Relaxed point defects in BeZnSi2As4 (I-42m)

Each is one defect in a periodic cell, named by the atoms that it adds and removes. Nearby atoms may have rearranged, and its site needn't be the most stable one. Unless it was free, the lattice is the bulk crystal's, which may come from another functional.

One Zn vacancy (As32Be8Si16Zn7), relaxed in r2SCAN:
63
Lattice="-10.8444 0 0 5.4222 5.4222 10.9258 0 21.6888 21.8516" pbc="T T T"
As -9.562 1.283 1.316
As -4.133 1.279 1.318
Si -5.424 2.698 2.732
Si -0.027 2.674 2.751
As -9.429 3.982 4.138
As -3.964 3.964 4.146
Zn -5.422 5.422 5.463
As -6.881 3.963 6.777
As -1.415 3.982 6.784
Si -2.698 5.421 8.191
Si 2.698 5.424 8.191
As -6.704 6.704 9.598
As -1.279 6.712 9.604
Be -5.422 5.422 10.923
Be 0 5.422 10.924
Zn -8.136 8.136 10.923
Zn -2.714 8.13 10.925
As -6.701 9.555 12.244
As -4.143 12.134 12.244
As -1.281 9.563 12.25
As -9.563 12.125 12.25
Si -8.12 10.846 13.658
Si -2.724 10.843 13.658
As -6.838 12.285 15.064
As -1.459 12.303 15.072
As -9.404 14.851 15.064
As -4.125 14.969 15.142
Zn -5.422 10.844 16.387
Be -8.077 13.612 16.37
Be -2.768 13.612 16.404
As -6.72 14.969 17.631
As -4.007 12.285 17.71
As 1.459 12.303 17.703
As -1.44 14.851 17.71
Si -5.449 13.593 19.097
Si -0.002 13.569 19.117
Si -8.096 16.24 19.097
Si -2.748 16.294 19.097
Si -5.395 18.941 19.097
Si 0.002 18.964 19.117
As -4.14 14.984 20.532
As 1.29 14.988 20.53
As -6.705 17.549 20.532
As -1.29 17.545 20.53
Be -5.422 16.267 21.85
Be 0 16.267 21.85
Zn -8.13 18.975 21.849
Zn -2.708 18.981 21.851
As -6.712 20.41 23.17
As -1.283 20.406 23.168
Si -5.42 18.991 24.584
Si 0.027 19.014 24.603
Si -2.674 21.716 24.603
Si 2.674 21.662 24.603
As -6.863 23.104 25.99
As -1.297 22.986 26.068
Zn -5.422 21.689 27.313
Be -2.655 24.343 27.33
Be 2.655 24.344 27.295
As 1.298 22.986 28.557
As -3.982 23.104 28.636
As -4.141 25.83 31.45
As 1.279 25.821 31.456
